Relaxed point defects in Hf4C3N (Pm-3m)

Each is one defect in a periodic cell, named by the atoms that it adds and removes. Nearby atoms may have rearranged, and its site needn't be the most stable one. Unless it was free, the lattice is the bulk crystal's, which may come from another functional.

One C vacancy (C26Hf36N9), relaxed in r2SCAN:
71
Lattice="0 -4.612 -9.2239 -9.2239 0 4.612 -4.612 9.2239 0" pbc="T T T"
C -4.626 -4.611 -6.909
Hf -4.617 -2.311 -6.911
N -2.307 -2.306 -6.918
C -4.612 0 -6.918
Hf -2.31 -0.01 -6.91
N -6.917 2.306 -6.918
Hf -4.607 2.311 -6.925
Hf -6.918 4.612 -6.918
C -4.598 4.611 -6.927
C -9.211 -2.316 -4.613
C -4.629 -2.319 -4.612
Hf -2.296 -2.297 -4.609
C -0.002 -2.306 -4.612
Hf -6.916 -2.216 -4.605
C -11.528 0.025 -4.612
Hf -9.224 0 -4.612
C -6.919 -0.025 -4.612
Hf -4.602 0.009 -4.61
C -2.305 -0.004 -4.612
Hf -11.532 2.216 -4.618
C -9.237 2.316 -4.611
Hf -6.912 2.293 -4.608
C -4.615 2.305 -4.611
Hf -2.306 2.302 -4.6
Hf -9.146 4.607 -4.613
C -6.943 4.612 -4.612
Hf -4.63 4.611 -4.604
Hf -9.221 -2.311 -2.309
N -6.918 -2.31 -2.312
C -9.222 0 -2.303
Hf -6.916 0.008 -2.293
C -4.613 0.001 -2.304
Hf -2.313 0.005 -2.315
N -11.531 2.308 -2.312
Hf -9.235 2.311 -2.31
N -6.917 2.307 -2.308
Hf -4.612 2.306 -2.306
N -2.307 2.305 -2.304
C -9.241 4.613 -2.316
Hf -6.911 4.607 -2.297
C -4.611 4.611 -2.308
Hf -9.226 6.911 -2.31
N -6.918 6.918 -2.306
Hf -4.61 6.925 -2.302
Hf -11.533 4.611 -2.211
Hf -9.235 0.002 -0.009
C -6.917 0 0.025
Hf -4.594 0.001 -0.008
C -2.281 0 0
Hf -0.078 0.005 0.001
C -9.224 2.306 0
Hf -6.918 2.31 -0.012
C -4.609 2.307 -0.001
Hf -2.312 2.319 -0.004
C -11.531 4.612 -0.025
Hf -9.213 4.61 0.009
C -6.919 4.616 0
Hf -4.622 4.603 -0.002
Hf -11.53 6.918 0
C -9.222 6.918 0
Hf -6.927 6.908 -0.003
C -4.595 6.931 0
Hf -6.914 0.001 2.211
C -9.207 -0.001 2.316
Hf -9.213 2.301 2.31
N -6.917 2.304 2.312
Hf -11.532 4.603 2.293
C -9.226 4.612 2.303
Hf -6.914 4.622 2.298
N -11.53 6.922 2.312
Hf -9.227 6.923 2.309
